Relaxed structures: amorphous Ge72Ti12Hf10Te6 oxide

A learned potential made each cell by melting and quenching, and DFT then relaxed it at 0 K.

A cell of the glass, with its volume free (Ge24Hf3O66Te2Ti4), relaxed in r2SCAN+rVV10:
99
Lattice="11.4373 0 0 0 11.4373 0 0 0 11.4373" pbc="T T T"
Ge 6.089 6.797 0.021
O 0.715 0.955 0.115
Ge 7.119 3.915 0.416
O 7.035 8.247 0.351
O 9.721 0.064 0.494
O 5.421 3.558 0.535
Hf 0.622 2.82 0.65
O 0.539 4.999 0.632
Ge 8.233 0.987 0.656
O 2.64 2.963 0.723
Ge 8.686 8.108 0.946
O 0.258 9.554 1.198
O 4.784 10.72 1.246
O 5.038 6.336 1.346
O 10.238 2.643 1.46
Ti 3.06 10.183 1.46
O 8.825 6.55 1.598
O 3.106 8.438 1.83
Ge 10.319 10.497 1.808
O 7.911 4.136 1.977
O 9.005 9.361 2.137
O 8.033 1.35 2.399
Ge 0.829 5.379 2.37
Ge 3.797 6.959 2.422
O 2.503 5.797 2.54
Ge 8.978 2.836 2.644
O 0.877 3.581 2.727
O 2.33 11.204 2.77
O 10.953 6.088 3.173
O 10.769 11.337 3.255
Hf 8.91 5.733 3.385
O 6.812 5.939 3.618
O 9.296 3.812 4.039
O 4.474 7.247 4
Ge 2.473 0.331 4.414
O 2.476 2.085 4.429
Ge 1.065 3.107 4.422
Te 6.386 7.551 4.43
O 8.602 7.214 4.745
Ge 10.97 10.754 4.918
O 4.027 11.233 4.972
O 11.187 2.174 5.104
O 1.224 4.68 5.147
O 10.771 9.037 5.099
O 1.171 11.127 5.408
O 6.685 0.445 5.638
O 9.727 0.214 5.834
O 8.052 9.387 5.772
O 3.722 5.044 5.985
Ge 9.47 8.231 6.006
O 6.355 4.002 6.193
O 6.041 6.9 6.206
Ge 8.105 11.064 6.256
Ge 5.119 11.395 6.312
Ge 10.357 2.474 6.632
Ge 5.312 5.339 6.621
O 10.197 6.707 6.621
O 8.611 2.364 6.697
Ti 2.127 4.736 6.735
O 5.289 9.829 7.036
O 10.86 4.12 7.122
O 2.007 3.036 7.312
Ge 7.465 3.463 7.44
O 4.499 1.129 7.458
O 9.76 8.983 7.742
Ge 9.912 5.463 7.778
O 11.074 1.6 7.987
O 7.929 11.157 8.023
O 8.267 4.901 8.053
O 3.794 7.793 8.157
O 2.09 5.734 8.34
O 5.08 5.288 8.354
Ti 5.324 8.786 8.53
Ge 1.133 2.283 8.633
O 7.199 8.422 8.633
O 6.608 2.62 8.705
Ge 4.997 1.947 8.911
Te 8.581 9.646 9.023
O 2.012 0.835 9.087
Ge 3.843 6.311 9.123
O 10.658 5.824 9.298
O 3.804 3.13 9.391
O 5.188 9.994 9.83
O 0.17 10.092 9.852
O 0.803 3.393 10.008
Hf 0.958 5.617 10.144
O 5.091 7.278 10.12
Ge 1.352 11.299 10.376
O 4.938 1.172 10.492
O 3.152 5.446 10.592
O 1.117 7.486 10.773
O 7.127 5.443 10.987
O 9.781 8.277 10.992
Ge 0.044 8.79 11.038
Ti 3.829 3.714 11.138
Ge 5.487 11.088 11.135
O 7.953 2.492 11.191
O 2.59 10.361 11.15
O 7.213 11.185 11.395

A cell of the glass, with its volume free (Ge24Hf4O68Te2Ti4), relaxed in r2SCAN+rVV10:
102
Lattice="11.2788 0 0 0 11.2788 0 0 0 11.2788" pbc="T T T"
Ge 7.958 3.756 0.052
O 3.593 4.41 0.052
Ge 10.591 5.693 0.14
O 4.72 10.879 0.107
O 10.503 0.833 0.332
Ge 2.359 5.635 0.322
O 0.903 9.66 0.365
Ge 0.873 0.134 0.475
O 0.813 4.793 0.468
Ti 9.675 8.371 0.493
O 9.155 4.779 0.74
Ge 5.173 9.272 0.688
O 6.882 9.2 0.966
O 7.015 3.048 1.324
O 7.656 0.293 1.687
O 2.593 6.718 1.678
O 10.391 6.687 1.714
O 1.739 0.75 1.881
O 4.161 8.938 2.028
O 9.256 9.212 2.147
Ge 7.623 9.93 2.424
Ti 7.709 1.87 2.539
O 9.457 2.397 2.562
O 4.252 5.369 3.308
Ge 2.771 6.298 3.353
Ge 10.832 6.353 3.383
Ge 1.54 0.117 3.514
O 6.368 9.123 3.549
O 11.109 11.164 3.653
O 1.175 5.738 3.809
O 2.247 9.864 3.839
Ge 10.167 3.239 3.887
O 9.805 4.999 3.925
Hf 4.179 9.431 3.915
O 4.72 0.065 4.079
O 6.837 1.838 4.102
O 0.586 2.983 4.066
O 10.563 7.873 4.065
O 8.186 10.526 4.106
O 4.48 3.104 4.44
O 3.338 7.525 4.5
Hf 10.027 9.764 4.468
Ge 5.224 4.682 4.582
O 6.946 4.805 4.554
O 2.244 1.083 4.841
Ge 5.231 1.56 4.765
O 9.261 2.897 5.328
Ge 6.941 9.465 5.258
Ge 1.391 2.43 5.527
O 8.405 8.493 5.614
O 5.257 8.691 5.672
Hf 8.393 4.544 5.917
O 4.983 5.796 6.058
O 9.889 10.949 6.137
O 2.501 3.615 6.172
Ge 3.858 7.418 6.296
O 11.097 8.627 6.273
O 9.429 6.121 6.392
O 5.101 1.553 6.515
O 6.982 10.721 6.484
O 2.925 8.932 6.7
O 2.412 6.397 6.832
Ge 9.583 7.779 6.758
O 0.284 1.996 6.862
Ge 1.274 9.081 7.225
Ge 10.931 0.377 7.267
O 6.756 4.107 7.264
O 0.204 4.707 7.332
Ge 1.992 4.816 7.351
Ge 6.008 0.443 7.496
O 1.181 10.816 7.476
O 9.081 3.633 7.838
Ge 5.731 5.626 7.778
O 4.739 7.315 7.945
O 7.21 6.388 8.354
O 9.239 8.269 8.374
O 4.829 10.798 8.433
O 7.092 1.431 8.49
O 4.427 4.78 8.53
Ge 7.537 3.132 8.692
O 0.778 8.31 8.685
Te 10.802 3.674 8.786
O 10.174 0.661 8.85
O 2.06 4.05 8.979
Ti 4.793 8.816 9.058
O 6.657 9.1 9.059
Ge 7.804 7.793 9.27
O 4.232 2.128 9.62
O 3.005 9.511 9.648
Ge 3.678 3.743 9.711
O 10.29 5.247 9.66
Hf 3.591 0.253 9.957
O 6.831 4.149 9.993
O 8.775 2.608 10.184
O 2.38 6.814 10.321
Ti 1.491 8.403 10.311
Te 9.127 0.322 10.409
O 1.762 0.806 10.422
O 9.621 9.767 10.611
O 4.923 8.072 10.685
O 8.379 7.38 10.886
O 11.082 7.412 10.893

A cell of the glass, with its volume free (Ge24Hf3O66Te2Ti4), relaxed in r2SCAN+rVV10:
99
Lattice="11.1679 0 0 0 11.1679 0 0 0 11.1679" pbc="T T T"
O 7.051 5.626 0.144
Ti 5.205 6.103 0.284
Ge 0.323 11.134 0.376
O 7.289 1.111 0.549
Ge 2.83 4.091 0.642
Ge 8.961 5.67 0.58
O 8.263 9.227 1.113
O 4.29 4.869 1.237
O 10.565 5.197 1.246
O 5.739 7.634 1.204
O 10.864 1.207 1.411
O 8.674 3.212 1.434
Ge 2.752 9.798 1.423
O 3.294 0.316 1.492
O 0.977 9.887 1.454
Ge 7.322 7.929 1.815
O 1.711 3.68 1.891
O 8.418 6.567 2.132
Ge 6.99 0.995 2.239
Ge 9.705 2.104 2.354
Ge 0.294 4.537 2.574
O 3.502 8.802 2.558
O 6.119 10.668 2.563
O 6.066 2.323 2.955
O 8.562 1.016 3.11
O 10.706 3.118 3.367
O 1.146 5.631 3.638
O 7.255 8.329 3.555
Ge 6.393 9.799 4.046
O 4.138 6.479 4.078
O 6.838 5.644 4.211
O 1.442 8.166 4.204
Ti 8.372 6.655 4.345
Ti 3.348 8.083 4.32
O 9.874 5.646 4.407
Te 1.716 1.468 4.55
Ge 6.185 2.734 4.647
O 10.276 8.181 4.628
O 1.79 10.752 4.565
Ge 0.18 6.7 4.696
O 10.354 10.848 4.663
O 4.918 9.35 4.849
Ge 0.386 9.511 4.936
Ge 5.305 5.598 5.014
O 7.838 3.195 5.079
O 4.932 3.892 5.065
O 7.412 10.722 5.057
O 5.649 1.349 5.592
Ge 8.975 10.984 5.721
O 0.358 1.853 5.758
O 2.944 1.993 5.88
O 8.154 7.19 5.973
O 3.22 8.069 6.117
O 0.708 6.517 6.412
Ge 8.485 3.046 6.706
O 5.368 6.196 6.689
O 0.76 9.423 6.679
O 8.754 1.269 6.774
Ge 4.363 1.441 6.776
Hf 4.63 9.233 6.925
O 9.103 9.975 7.129
O 10.104 3.517 7.235
O 6.469 9.002 7.284
O 3.973 11.018 7.323
Ge 0.072 2.162 7.497
Ge 0.485 7.919 7.511
Hf 8.203 8.129 7.717
O 7.435 3.838 7.821
O 2.952 5.224 7.936
O 4.791 2.465 8.123
Ge 4.445 6.121 8.149
O 10.132 7.72 8.245
O 10.884 0.685 8.251
O 1.405 3.064 8.294
O 4.228 7.888 8.589
O 7.037 0.7 8.725
Te 1.26 4.905 8.743
Hf 8.96 0.137 8.829
O 7.611 6.517 8.756
O 1.538 7.654 8.969
Ti 7.254 4.931 9.336
Ge 5.774 1.664 9.39
O 5.299 5.422 9.509
O 8.228 9.395 9.483
Ge 2.969 8.064 9.893
O 9.279 1.745 10.005
O 4.651 0.53 10.153
O 6.555 3.057 10.235
O 8.855 4.405 10.361
O 1.539 0.725 10.517
O 1.807 4.821 10.526
O 10.296 10.25 10.559
Ge 9.183 8.832 10.831
O 3.01 9.526 10.813
O 3.546 6.827 10.922
O 9.585 7.148 10.888
Ge 3.216 1.007 11.032
Ge 8.159 2.61 10.992
O 3.519 2.715 11.022

A cell of the glass, with its volume free (Ge24Hf3O66Te2Ti4), relaxed in r2SCAN+rVV10:
99
Lattice="11.5488 0 0 0 11.5488 0 0 0 11.5488" pbc="T T T"
Ge 2.344 0.991 0.137
O 0.298 8.542 0.373
O 10.008 2.639 0.489
O 7.41 10.79 0.516
O 0.706 1.049 0.802
Ge 5.798 6.929 0.839
O 4.068 7.23 0.88
O 9.13 8.477 0.968
O 3.134 9.707 1.101
O 6.439 2.425 1.477
Ge 7.767 9.416 1.52
O 3.306 0.794 1.653
O 6.352 8.399 1.667
Ge 10.737 8.578 1.704
O 6.055 5.579 1.933
Ge 10.075 2.45 2.214
Ge 3.516 8.304 2.204
O 9.47 0.847 2.499
O 10.886 7.23 2.836
O 10.842 9.964 2.807
O 0.037 2.947 2.881
O 1.9 8.147 2.865
Te 2.682 11.081 2.939
Ge 7.055 2.633 3.054
O 8.757 3.311 3.088
O 8.024 9.975 3.164
O 4.059 9.765 3.327
O 4.483 7.365 3.51
Ti 9.497 10.961 3.609
Ti 5.573 5.495 3.675
O 3.931 4.783 3.875
Ge 0.713 7.396 3.931
O 6.791 1.22 4.047
O 6.691 4.024 4.104
O 1.153 5.725 4.202
O 3.479 0.593 4.287
Ge 0.272 2.722 4.621
O 6.518 6.769 4.682
Te 5.555 8.423 4.709
O 0.339 0.952 4.812
Ge 2.486 4.829 4.85
O 1.913 3.185 4.936
Ti 8.667 3.934 5.122
O 10.425 3.581 5.263
O 9.257 11.443 5.303
O 0.411 8.34 5.35
Ge 6.612 1.502 5.815
Ge 3.854 0.529 6.023
O 4.929 1.958 6.053
O 7.861 2.704 6.12
O 8.376 5.398 6.093
O 4.402 7.936 6.128
Ge 0.678 0.628 6.54
O 2.769 5.399 6.463
O 5.554 4.811 6.625
O 4.729 10.763 6.717
O 7.06 0.22 6.91
O 2.358 0.42 6.908
O 0.361 2.279 7.108
Hf 11.043 8.621 7.139
O 11.233 10.89 7.128
Ge 7.04 5.608 7.198
O 9.214 9.249 7.236
Hf 9.035 11.204 7.292
O 6.764 7.316 7.442
O 10.729 6.7 7.5
Ge 4.047 4.972 7.564
Ge 5.081 7.737 7.8
O 9.515 1.38 8.231
Ge 10.785 2.527 8.439
O 3.481 3.662 8.525
O 4.254 6.403 8.562
Hf 5.671 11.022 8.581
O 10.3 4.17 8.664
O 5.148 9.112 8.749
O 4.896 1.284 8.84
O 7.314 4.877 8.765
Ge 10.692 5.849 9.002
O 0.269 8.832 8.958
O 7.707 10.865 9.164
Ge 4.227 2.61 9.705
O 0.177 2.015 9.842
O 0.582 6.239 9.935
O 9.352 6.424 10.035
O 2.776 8.476 10.195
Ge 7.817 5.647 10.26
Ti 1.005 7.997 10.318
O 4.926 10.763 10.536
O 7.583 1.652 10.56
O 5.437 3.53 10.597
O 2.231 11.194 10.587
Ge 8.175 0.015 10.705
O 6.587 6.79 10.843
O 2.979 2.401 10.922
Ge 3.455 9.931 10.872
O 9.922 11.503 10.937
Ge 10.937 1.353 11.232
Ge 6.876 2.987 11.404
O 7.924 4.38 11.475

A cell of the glass, with its volume free (Ge24Hf4O68Te2Ti4), relaxed in r2SCAN+rVV10:
102
Lattice="11.4429 0 0 0 11.4429 0 0 0 11.4429" pbc="T T T"
O 7.344 10.577 0.071
Ge 1.729 2.067 0.201
O 6.592 4.159 0.669
O 9.805 7.005 0.685
O 1.04 0.616 0.84
Ge 11.159 5.933 0.889
O 6.998 7.03 1.018
Ge 1.157 10.336 1.134
O 4.94 10.458 1.073
O 1.529 3.338 1.328
O 1.229 6.666 1.397
Ge 9.024 1.239 1.485
O 7.332 1.7 1.459
Ge 8.522 7.302 1.829
O 11.142 9.698 1.827
O 10.286 2.345 1.894
Ge 6.614 3.168 2.102
O 8.416 9.002 2.15
O 2.421 9.86 2.208
O 10.854 4.968 2.365
Ge 4.047 10.36 2.586
O 5.011 3.275 2.755
Ge 9.731 9.956 2.792
O 9.125 0.125 2.861
Hf 0.335 3.101 2.91
O 3.983 0.58 3.117
Ge 1.565 6.306 3.101
O 7.763 3.675 3.34
O 8.747 6.418 3.3
O 2.106 4.7 3.564
O 4.833 9.162 3.608
O 1.238 1.487 3.661
O 2.489 7.641 3.703
O 4.824 6.159 3.778
O 0.11 6.771 4.044
Ti 10.04 5.5 4.187
Ge 2.803 1.116 4.332
Hf 4.238 4.3 4.265
Ge 4.143 7.678 4.259
O 10.067 9.352 4.402
O 10.653 3.712 4.625
O 3.319 2.615 5.123
Ge 7.446 3.575 5.086
O 5.796 3.84 5.453
O 8.374 5.052 5.518
O 2.976 11.323 5.527
O 8.391 2.284 5.732
O 1.258 9.433 5.69
Ti 0.246 7.891 5.764
O 10.247 6.482 5.86
O 4.041 7.716 6.009
Ge 9.72 10.076 5.985
O 10.436 0.206 6.058
Hf 10.362 2.178 6.162
O 3.336 4.948 6.23
O 0.901 2.325 6.399
O 8.05 10.098 6.487
O 1.38 6.898 6.71
Ge 8.892 6.093 6.874
Ge 3.088 6.564 6.911
O 10.402 8.746 6.884
Hf 2.484 3.194 7.005
Te 1.691 10.785 6.962
O 7.672 7.244 7.266
O 5.696 9.068 7.47
O 5.95 0.458 7.558
Ge 7.42 8.929 7.637
O 3.294 10.22 7.811
O 10.143 2.495 8.129
Ge 4.964 10.518 8.075
O 9.492 5.147 8.178
O 3.353 1.912 8.263
O 7.362 3.061 8.255
O 1.474 4.432 8.266
O 1.005 9.414 8.311
O 3.591 6.696 8.58
Ge 6.931 1.423 8.665
O 8.462 0.587 9.118
O 4.609 4.067 9.297
Ti 8.449 4.127 9.292
O 7.581 9.407 9.329
O 11.402 0.308 9.422
Ti 10.301 1.744 9.727
Ge 4.273 2.368 9.686
Ge 0.22 10.03 9.712
Ge 1.021 4.438 9.922
Ge 3.85 5.542 9.86
O 4.944 10.544 9.87
O 5.838 1.668 10.029
O 7.466 5.511 9.974
O 10.026 9.519 10.124
O 0.658 2.686 10.296
Ge 8.657 10.619 10.293
O 9.229 3.084 10.525
O 11.15 5.286 10.694
O 2.443 5.034 10.764
O 4.908 6.339 11.001
O 1.327 9.594 11.012
O 3.372 1.916 11.113
Te 5.831 9.5 11.161
O 9.542 0.484 11.384
Ge 6.503 5.721 11.402

A cell of the glass, with its volume free (Ge24Hf3O66Te2Ti4), relaxed in r2SCAN+rVV10:
99
Lattice="11.0436 0 0 0 11.0436 0 0 0 11.0436" pbc="T T T"
O 4.082 0.625 0.159
O 5.826 5.105 0.232
Ge 0.93 4.815 0.341
O 2.83 9.059 0.265
O 9.245 0.846 0.468
Ti 3.484 7.449 0.769
O 1.453 6.647 0.906
O 8.107 3.6 1.051
O 10.304 4.955 1.074
Ge 9.392 6.527 1.133
O 5.231 7.708 1.237
O 5.504 2.556 1.338
Ge 6.475 4.017 1.47
O 0.65 10.692 1.52
O 2.054 4.181 1.662
O 7.726 6.374 1.713
Ge 10.246 0.593 1.866
O 10.684 2.227 2.296
O 10.281 7.463 2.285
Ti 9.354 3.449 2.39
Ge 6.549 7.527 2.378
Ge 0.98 7.172 2.532
O 3.058 7.108 2.617
O 6.025 0.153 2.744
O 7.526 8.901 2.777
O 3.324 10.163 2.764
Ge 1.58 10.192 2.933
O 9.203 10.93 3.063
O 6.27 4.471 3.153
Ge 2.132 4.389 3.373
Ge 7.552 10.545 3.39
O 1.154 8.606 3.524
O 8.23 2.54 3.572
O 9.534 4.809 3.589
Ge 4.535 0.035 3.66
O 0.999 5.783 3.75
O 3.669 1.538 3.887
O 5.703 7.077 3.872
O 3.674 4.899 4.047
Ge 4.034 6.628 4.005
O 0.848 0.163 4.171
Ge 7.052 3.507 4.425
O 1.557 3.158 4.502
Ti 10.409 5.615 4.924
O 9.442 7.095 5.04
O 5.914 2.303 5.099
O 4.821 10.094 5.146
O 7.442 10.916 5.12
Ge 2.717 2.068 5.264
O 3.382 7.45 5.393
O 7.47 4.45 5.826
O 7.376 8.342 5.82
O 9.916 9.912 5.813
Ge 0.581 10.693 5.846
Ge 6.432 9.806 6.126
O 2.318 0.614 6.2
O 10.318 4.368 6.25
Ge 9.099 8.369 6.162
O 3.667 3.064 6.371
O 0.515 6.634 6.398
O 1.669 9.306 6.379
Ge 2.057 7.438 6.545
O 10.821 0.904 6.798
O 8.176 2.018 6.91
Te 5.387 2.489 6.921
Ti 8.993 0.464 7.096
Hf 3.53 10.155 7.123
O 4.956 0.707 7.174
O 5.34 9.152 7.429
Hf 8.573 3.951 7.452
O 2.455 5.757 7.5
O 7.443 10.316 7.625
Hf 0.494 5.02 7.903
O 9.586 8.362 7.872
O 1.533 3.24 8.015
O 3.069 8.074 7.974
O 9.448 5.734 8.209
O 5.074 5.576 8.341
Ge 3.601 6.466 8.634
O 10.144 3.312 8.697
O 9.333 0.574 8.883
O 7.275 4.147 8.922
O 7.129 7.481 8.858
Ge 6.59 9.182 8.927
O 2.916 10.703 8.888
Ge 8.864 7.191 8.985
Te 0.525 2.157 9.171
Ge 5.753 4.555 9.608
O 4.762 3.046 9.652
O 0.855 5.483 9.762
O 6.751 1.222 10.047
O 5.167 9.263 9.981
Ge 8.238 0.296 10.222
O 7.772 9.672 10.223
O 3.507 6.364 10.347
Ge 3.741 10.194 10.336
O 9.47 7.289 10.612
Ge 5.293 1.814 10.829
O 0.868 3.04 10.809
